Relaxed structures: P21/m MoTe2(001) on Cmcm ZrTe5(010)

8 cells of MoTe2(001) on 3 of ZrTe5(010), with [100] along [100]; the film is strained by −2.2% and −4.9% in the plane and +5.4% along its normal. The learned potential PET-MAD placed the film on the substrate, for up to three pairs of terminations. DFT then relaxed up to 6 Å on each side of the interface, with the rest of the substrate held and the rest of the film rigid, and the same atoms of each slab alone.

The interface (32 Mo, 124 Te and 12 Zr atoms), relaxed in r2SCAN+rVV10:
168
Lattice="12.0477 0 0 0 13.6843 0 0 0 40.32" pbc="T T F"
Te 2.003 2.036 6.537
Te 6.019 2.036 6.537
Te 10.035 2.036 6.537
Te 2 4.793 6.529
Te 6.016 4.793 6.529
Te 10.032 4.793 6.529
Te 4.014 10.272 7.934
Te 8.03 10.272 7.934
Te 12.045 10.272 7.934
Zr 4.009 3.423 8.226
Zr 8.025 3.423 8.226
Zr 12.041 3.423 8.226
Te 2.003 7.713 8.623
Te 6.019 7.713 8.623
Te 10.035 7.713 8.623
Te 2.001 12.814 8.625
Te 6.017 12.814 8.625
Te 10.033 12.814 8.625
Te 4.013 0.89 9.803
Te 8.029 0.89 9.803
Te 12.045 0.89 9.803
Te 4.011 5.956 9.799
Te 8.026 5.956 9.799
Te 12.042 5.956 9.799
Zr 2.009 10.264 10.165
Zr 6.025 10.264 10.165
Zr 10.041 10.264 10.165
Te 2.003 3.431 10.451
Te 6.019 3.431 10.451
Te 10.035 3.431 10.451
Te 0 8.884 11.854
Te 4.016 8.884 11.854
Te 8.032 8.884 11.854
Te 0 11.642 11.854
Te 4.016 11.642 11.854
Te 8.032 11.642 11.854
Te 0 2.042 13.908
Te 4.016 2.042 13.908
Te 8.032 2.042 13.908
Te 0 4.8 13.908
Te 4.016 4.8 13.908
Te 8.032 4.8 13.908
Te 2.026 10.247 15.239
Te 10.038 10.216 15.225
Te 6.02 10.323 15.245
Zr 2.008 3.422 15.59
Zr 6.025 3.422 15.592
Zr 10.041 3.42 15.589
Te 0.015 7.721 15.915
Te 4.026 7.722 15.939
Te 8.027 7.726 15.917
Te 0.007 12.81 15.924
Te 8.038 12.808 15.939
Te 4.017 12.81 15.954
Te 10.05 0.894 17.148
Te 2.017 5.949 17.142
Te 6.026 5.95 17.148
Te 10.039 5.952 17.127
Te 2.005 0.902 17.153
Te 6.031 0.901 17.154
Zr 0.02 10.258 17.435
Zr 8.024 10.259 17.449
Zr 4.021 10.263 17.475
Te 4.015 3.378 17.833
Te 8.037 3.405 17.834
Te 0.001 3.476 17.834
Te 2.009 8.882 19.136
Te 6.03 8.879 19.143
Te 10.053 8.861 19.054
Te 2.012 11.635 19.14
Te 10.05 11.62 19.077
Te 6.028 11.632 19.158
Te 3.97 3.311 22.331
Te 3.966 6.744 22.348
Te 9.994 3.312 22.355
Te 9.986 6.732 22.393
Te 3.954 10.159 22.397
Te 3.965 13.57 22.358
Te 9.986 13.585 22.407
Te 9.975 10.159 22.478
Te 0.911 1.599 22.902
Te 6.948 1.593 22.908
Te 0.913 5.026 22.898
Te 6.949 5.03 22.903
Te 0.887 8.448 22.963
Te 6.951 8.456 22.986
Te 0.885 11.864 22.968
Te 6.949 11.856 22.994
Mo 4.571 1.609 24.334
Mo 4.571 5.019 24.327
Mo 10.598 1.624 24.367
Mo 10.599 5.008 24.358
Mo 4.563 8.434 24.368
Mo 10.586 8.413 24.416
Mo 4.562 11.877 24.374
Mo 10.585 11.898 24.422
Mo 2.39 3.314 24.525
Mo 8.409 3.313 24.542
Mo 2.383 6.726 24.546
Mo 8.409 6.717 24.582
Mo 2.374 10.155 24.582
Mo 8.411 10.155 24.645
Mo 2.382 13.586 24.554
Mo 8.409 13.595 24.591
Te 0.041 3.317 25.981
Te 6.044 3.316 25.961
Te 0.031 6.707 26.003
Te 6.033 6.717 25.986
Te 0.013 10.154 26.026
Te 6.016 10.154 26.017
Te 0.03 13.605 26.011
Te 6.031 13.594 25.994
Te 3.005 1.616 26.529
Te 3.008 5.014 26.524
Te 9.023 1.628 26.561
Te 9.026 5.003 26.554
Te 2.986 8.43 26.553
Te 9.011 8.416 26.606
Te 2.984 11.878 26.558
Te 9.009 11.891 26.611
Te 5.72 1.596 29.682
Te 11.743 1.596 29.682
Te 5.72 5.017 29.682
Te 11.743 5.017 29.682
Te 5.72 8.438 29.682
Te 11.743 8.438 29.682
Te 5.72 11.859 29.682
Te 11.743 11.859 29.682
Te 2.722 3.303 30.209
Te 8.745 3.303 30.209
Te 2.722 6.724 30.209
Te 8.745 6.724 30.209
Te 2.722 10.145 30.209
Te 8.745 10.145 30.209
Te 2.722 13.566 30.209
Te 8.745 13.566 30.209
Mo 5.088 3.305 31.678
Mo 11.112 3.305 31.678
Mo 5.088 6.726 31.678
Mo 11.112 6.726 31.678
Mo 5.088 10.147 31.678
Mo 11.112 10.147 31.678
Mo 5.088 13.568 31.678
Mo 11.112 13.568 31.678
Mo 1.273 1.593 31.87
Mo 7.296 1.593 31.87
Mo 1.273 5.014 31.87
Mo 7.296 5.014 31.87
Mo 1.273 8.435 31.87
Mo 7.296 8.435 31.87
Mo 1.273 11.856 31.87
Mo 7.296 11.856 31.87
Te 3.637 1.592 33.349
Te 9.66 1.592 33.349
Te 3.637 5.013 33.349
Te 9.66 5.013 33.349
Te 3.637 8.434 33.349
Te 9.66 8.434 33.349
Te 3.637 11.855 33.349
Te 9.66 11.855 33.349
Te 0.643 3.304 33.861
Te 6.667 3.304 33.861
Te 0.643 6.725 33.861
Te 6.667 6.725 33.861
Te 0.643 10.146 33.861
Te 6.667 10.146 33.861
Te 0.643 13.568 33.861
Te 6.667 13.568 33.861

The strained slab of P21/m MoTe2(001) alone (32 Mo and 64 Te atoms), relaxed in r2SCAN+rVV10:
96
Lattice="12.0477 0 0 0 13.6843 0 0 0 25.6" pbc="T T F"
Te 3.928 3.287 7.036
Te 9.952 3.287 7.036
Te 3.928 6.708 7.036
Te 9.952 6.708 7.036
Te 3.928 10.129 7.036
Te 9.952 10.129 7.036
Te 3.928 13.55 7.036
Te 9.952 13.55 7.036
Te 0.875 1.576 7.588
Te 6.899 1.576 7.588
Te 0.875 4.997 7.588
Te 6.899 4.997 7.588
Te 0.875 8.418 7.588
Te 6.899 8.418 7.588
Te 0.875 11.839 7.588
Te 6.899 11.839 7.588
Mo 4.531 1.576 9.025
Mo 10.555 1.576 9.025
Mo 4.532 4.997 9.025
Mo 10.555 4.997 9.025
Mo 4.532 8.418 9.025
Mo 10.555 8.418 9.025
Mo 4.531 11.839 9.025
Mo 10.555 11.839 9.025
Mo 2.345 3.287 9.219
Mo 8.369 3.287 9.219
Mo 2.345 6.708 9.219
Mo 8.369 6.708 9.219
Mo 2.345 10.129 9.219
Mo 8.369 10.129 9.219
Mo 2.345 13.55 9.219
Mo 8.369 13.55 9.219
Te 6.002 3.287 10.654
Te 12.026 3.287 10.654
Te 6.002 6.708 10.654
Te 12.026 6.708 10.654
Te 6.002 10.129 10.654
Te 12.026 10.129 10.654
Te 6.002 13.55 10.654
Te 12.026 13.55 10.654
Te 2.943 1.577 11.212
Te 8.967 1.577 11.212
Te 2.943 4.998 11.212
Te 8.967 4.997 11.212
Te 2.943 8.418 11.212
Te 8.967 8.418 11.212
Te 2.943 11.84 11.212
Te 8.967 11.84 11.212
Te 5.41 1.581 14.366
Te 11.434 1.581 14.366
Te 5.41 5.002 14.366
Te 11.434 5.002 14.366
Te 5.41 8.423 14.366
Te 11.434 8.423 14.366
Te 5.41 11.844 14.366
Te 11.434 11.844 14.366
Te 2.412 3.288 14.893
Te 8.436 3.288 14.893
Te 2.412 6.708 14.893
Te 8.436 6.708 14.893
Te 2.412 10.13 14.893
Te 8.436 10.13 14.893
Te 2.412 13.551 14.893
Te 8.436 13.551 14.893
Mo 4.779 3.289 16.362
Mo 10.803 3.289 16.362
Mo 4.779 6.71 16.362
Mo 10.803 6.71 16.362
Mo 4.779 10.132 16.362
Mo 10.803 10.132 16.362
Mo 4.779 13.553 16.362
Mo 10.803 13.553 16.362
Mo 0.963 1.577 16.554
Mo 6.987 1.577 16.554
Mo 0.963 4.998 16.554
Mo 6.987 4.998 16.554
Mo 0.963 8.419 16.554
Mo 6.987 8.419 16.554
Mo 0.963 11.84 16.554
Mo 6.987 11.84 16.554
Te 3.327 1.577 18.034
Te 9.351 1.577 18.034
Te 3.327 4.998 18.034
Te 9.351 4.998 18.034
Te 3.327 8.419 18.034
Te 9.351 8.419 18.034
Te 3.327 11.84 18.034
Te 9.351 11.84 18.034
Te 0.334 3.289 18.545
Te 6.358 3.289 18.545
Te 0.334 6.71 18.545
Te 6.358 6.71 18.545
Te 0.334 10.131 18.545
Te 6.358 10.131 18.545
Te 0.334 13.552 18.545
Te 6.358 13.552 18.545

The interface (32 Mo, 124 Te and 12 Zr atoms), relaxed in r2SCAN+rVV10:
168
Lattice="12.0477 0 0 0 13.6843 0 0 0 40.32" pbc="T T F"
Te 2.003 2.036 6.528
Te 6.019 2.036 6.528
Te 10.035 2.036 6.528
Te 2 4.793 6.52
Te 6.016 4.793 6.52
Te 10.032 4.793 6.52
Te 4.014 10.272 7.925
Te 8.03 10.272 7.925
Te 12.045 10.272 7.925
Zr 4.009 3.423 8.217
Zr 8.025 3.423 8.217
Zr 12.041 3.423 8.217
Te 2.003 7.713 8.614
Te 6.019 7.713 8.614
Te 10.035 7.713 8.614
Te 2.001 12.814 8.616
Te 6.017 12.814 8.616
Te 10.033 12.814 8.616
Te 4.013 0.89 9.794
Te 8.029 0.89 9.794
Te 12.045 0.89 9.794
Te 4.011 5.956 9.789
Te 8.026 5.956 9.789
Te 12.042 5.956 9.789
Zr 2.009 10.264 10.156
Zr 6.025 10.264 10.156
Zr 10.041 10.264 10.156
Te 2.003 3.431 10.442
Te 6.019 3.431 10.442
Te 10.035 3.431 10.442
Te 0 8.884 11.845
Te 4.016 8.884 11.845
Te 8.032 8.884 11.845
Te 0 11.642 11.845
Te 4.016 11.642 11.845
Te 8.032 11.642 11.845
Te 0 2.042 13.899
Te 4.016 2.042 13.899
Te 8.032 2.042 13.899
Te 0 4.8 13.899
Te 4.016 4.8 13.899
Te 8.032 4.8 13.899
Te 2.012 10.238 15.241
Te 6.005 10.262 15.234
Te 10.04 10.337 15.222
Zr 2.007 3.421 15.583
Zr 6.024 3.421 15.581
Zr 10.039 3.422 15.58
Te 0.001 7.722 15.917
Te 4.013 7.722 15.939
Te 8.024 7.717 15.908
Te 0.003 12.805 15.927
Te 4.01 12.806 15.939
Te 8.023 12.807 15.92
Te 2.008 0.894 17.145
Te 6.018 0.897 17.142
Te 10.039 0.895 17.132
Te 2.003 5.945 17.138
Te 6.025 5.946 17.134
Te 10.036 5.953 17.126
Zr 0.009 10.262 17.446
Zr 8.011 10.262 17.43
Zr 4.011 10.263 17.47
Te 8.031 3.399 17.825
Te 12.043 3.421 17.825
Te 4.015 3.491 17.822
Te 6.02 8.886 19.134
Te 10.028 8.878 19.055
Te 2.003 11.64 19.145
Te 6.023 11.639 19.133
Te 10.027 11.637 19.068
Te 2.005 8.886 19.15
Te 4.106 3.406 22.328
Te 4.111 6.835 22.349
Te 10.131 3.405 22.351
Te 10.14 6.822 22.394
Te 4.119 10.248 22.393
Te 4.11 13.661 22.351
Te 10.14 13.675 22.395
Te 10.153 10.248 22.473
Te 1.134 1.687 22.897
Te 7.17 1.692 22.89
Te 1.134 5.124 22.897
Te 7.17 5.119 22.89
Te 1.133 8.547 22.985
Te 7.196 8.54 22.954
Te 1.133 11.948 22.985
Te 7.197 11.956 22.955
Mo 3.512 1.7 24.329
Mo 3.512 5.112 24.328
Mo 9.532 1.713 24.36
Mo 9.532 5.098 24.359
Mo 3.52 8.527 24.369
Mo 9.544 8.505 24.414
Mo 3.52 11.969 24.37
Mo 9.545 11.991 24.415
Mo 5.696 3.405 24.516
Mo 11.725 3.406 24.534
Mo 5.704 6.818 24.54
Mo 5.704 13.678 24.541
Mo 11.725 0.003 24.579
Mo 11.724 6.808 24.578
Mo 5.712 10.248 24.571
Mo 11.723 10.247 24.638
Te 2.058 0.002 25.989
Te 8.061 0.013 26.004
Te 2.046 3.406 25.959
Te 8.05 3.406 25.978
Te 2.058 6.81 25.988
Te 8.061 6.799 26.003
Te 2.074 10.248 26.015
Te 8.079 10.248 26.02
Te 5.09 1.707 26.519
Te 5.09 5.104 26.519
Te 5.113 8.524 26.547
Te 5.114 11.972 26.547
Te 11.119 1.719 26.551
Te 11.118 5.093 26.55
Te 11.133 8.509 26.6
Te 11.134 11.985 26.6
Te 1.749 1.691 29.691
Te 7.773 1.691 29.691
Te 1.749 5.112 29.691
Te 7.773 5.112 29.691
Te 1.749 8.533 29.691
Te 7.773 8.533 29.691
Te 1.749 11.954 29.691
Te 7.773 11.954 29.691
Te 4.738 3.402 30.211
Te 10.762 3.402 30.211
Te 4.738 6.824 30.211
Te 10.762 6.824 30.211
Te 4.738 10.245 30.211
Te 10.762 10.245 30.211
Te 4.738 13.666 30.211
Te 10.762 13.666 30.211
Mo 2.378 3.401 31.688
Mo 8.401 3.401 31.688
Mo 2.378 6.822 31.688
Mo 8.401 6.822 31.688
Mo 2.378 10.243 31.688
Mo 8.401 10.243 31.688
Mo 2.378 13.664 31.688
Mo 8.401 13.664 31.688
Mo 0.169 1.688 31.873
Mo 6.193 1.688 31.873
Mo 0.169 5.109 31.873
Mo 6.193 5.109 31.873
Mo 0.169 8.53 31.873
Mo 6.193 8.53 31.873
Mo 0.169 11.951 31.873
Mo 6.193 11.951 31.873
Te 3.829 1.686 33.358
Te 9.853 1.686 33.358
Te 3.829 5.107 33.358
Te 9.853 5.107 33.358
Te 3.829 8.528 33.358
Te 9.853 8.528 33.358
Te 3.829 11.95 33.358
Te 9.853 11.95 33.358
Te 0.796 3.399 33.865
Te 6.82 3.399 33.865
Te 0.796 6.82 33.865
Te 6.82 6.82 33.865
Te 0.796 10.241 33.865
Te 6.82 10.241 33.865
Te 0.796 13.662 33.865
Te 6.82 13.662 33.865

The strained slab of P21/m MoTe2(001) alone (32 Mo and 64 Te atoms), relaxed in r2SCAN+rVV10:
96
Lattice="12.0477 0 0 0 13.6843 0 0 0 25.6" pbc="T T F"
Te 4.109 3.41 7.035
Te 10.133 3.41 7.035
Te 4.109 6.831 7.035
Te 10.133 6.831 7.034
Te 4.109 10.252 7.035
Te 10.133 10.252 7.035
Te 4.109 13.673 7.035
Te 10.133 13.673 7.035
Te 1.132 1.699 7.587
Te 7.156 1.7 7.587
Te 1.132 5.12 7.587
Te 7.156 5.121 7.587
Te 1.132 8.542 7.587
Te 7.156 8.541 7.587
Te 1.132 11.963 7.587
Te 7.156 11.963 7.587
Mo 3.501 1.7 9.022
Mo 9.525 1.7 9.022
Mo 3.501 5.12 9.022
Mo 9.525 5.121 9.022
Mo 3.501 8.542 9.022
Mo 9.525 8.541 9.022
Mo 3.501 11.963 9.022
Mo 9.525 11.963 9.022
Mo 5.689 3.41 9.222
Mo 11.713 3.409 9.222
Mo 5.689 6.831 9.222
Mo 11.713 6.831 9.221
Mo 5.689 10.252 9.222
Mo 11.713 10.252 9.222
Mo 5.689 13.674 9.221
Mo 11.713 13.673 9.222
Te 2.034 3.41 10.652
Te 8.058 3.41 10.652
Te 2.034 6.831 10.652
Te 8.058 6.831 10.651
Te 2.034 10.253 10.652
Te 8.058 10.252 10.651
Te 2.034 13.673 10.651
Te 8.058 13.673 10.652
Te 5.071 1.7 11.212
Te 11.095 1.699 11.212
Te 5.071 5.12 11.212
Te 11.095 5.12 11.212
Te 5.071 8.541 11.212
Te 11.095 8.542 11.212
Te 5.072 11.963 11.212
Te 11.095 11.963 11.212
Te 1.453 1.698 14.375
Te 7.477 1.698 14.375
Te 1.453 5.119 14.375
Te 7.477 5.119 14.375
Te 1.453 8.54 14.375
Te 7.477 8.54 14.375
Te 1.453 11.961 14.375
Te 7.477 11.961 14.375
Te 4.442 3.409 14.894
Te 10.466 3.409 14.894
Te 4.442 6.83 14.894
Te 10.466 6.83 14.894
Te 4.442 10.251 14.894
Te 10.466 10.251 14.894
Te 4.442 13.672 14.894
Te 10.466 13.672 14.894
Mo 2.082 3.407 16.372
Mo 8.105 3.407 16.372
Mo 2.082 6.828 16.372
Mo 8.105 6.828 16.372
Mo 2.082 10.249 16.372
Mo 8.105 10.249 16.372
Mo 2.082 13.67 16.372
Mo 8.105 13.67 16.372
Mo 5.897 1.695 16.557
Mo 11.921 1.695 16.557
Mo 5.897 5.116 16.557
Mo 11.921 5.116 16.557
Mo 5.897 8.537 16.557
Mo 11.921 8.537 16.557
Mo 5.897 11.958 16.557
Mo 11.921 11.958 16.557
Te 3.533 1.693 18.041
Te 9.557 1.693 18.041
Te 3.533 5.114 18.041
Te 9.557 5.114 18.041
Te 3.533 8.535 18.041
Te 9.557 8.535 18.041
Te 3.533 11.956 18.041
Te 9.557 11.956 18.041
Te 0.5 3.406 18.548
Te 6.524 3.406 18.548
Te 0.5 6.827 18.548
Te 6.524 6.827 18.548
Te 0.5 10.248 18.548
Te 6.524 10.248 18.548
Te 0.5 13.669 18.548
Te 6.524 13.669 18.548
